Relaxed structures: F-43m GaP(110) on Fm-3m LaN(100)

2 cells of GaP(110) on 3 of LaN(100), with [1-10] along [011]; the film is strained by +3.2% and −2.7% in the plane and −0.6% along its normal. The learned potential PET-MAD placed the film on the substrate, for up to three pairs of terminations. DFT then relaxed up to 6 Å on each side of the interface, with the rest of the substrate held and the rest of the film rigid, and the same atoms of each slab alone.

The strained slab of F-43m GaP(110) alone (20 Ga and 20 P atoms), relaxed in r2SCAN+rVV10:
40
Lattice="3.7406 0 0 0 11.2218 0 0 0 30.72" pbc="T T F"
P 3.728 5.215 6.585
P 3.728 10.824 6.586
Ga 1.857 4.041 7.2
Ga 1.857 9.65 7.198
Ga 3.731 0.85 8.607
Ga 3.731 6.461 8.607
P 1.86 2.262 8.694
P 1.86 7.874 8.693
Ga 1.857 3.669 10.611
P 3.727 5.095 10.572
Ga 1.857 9.279 10.611
P 3.727 10.706 10.572
Ga 3.723 0.848 12.495
P 1.853 2.265 12.495
Ga 3.723 6.459 12.495
P 1.853 7.876 12.495
Ga 1.852 3.653 14.405
P 3.724 5.07 14.405
Ga 1.852 9.264 14.405
P 3.724 10.681 14.405
Ga 3.723 0.848 16.315
P 1.853 2.265 16.315
Ga 3.723 6.459 16.315
P 1.853 7.876 16.315
Ga 1.852 3.653 18.225
P 3.724 5.07 18.225
Ga 1.852 9.264 18.225
P 3.724 10.681 18.225
Ga 3.727 0.863 20.11
P 1.857 2.289 20.148
Ga 3.727 6.473 20.11
P 1.857 7.9 20.148
P 3.73 5.067 22.028
P 3.73 10.678 22.028
Ga 1.861 3.655 22.113
Ga 1.861 9.266 22.113
Ga 3.727 1.234 23.522
Ga 3.727 6.845 23.522
P 1.857 2.408 24.135
P 1.857 8.019 24.135
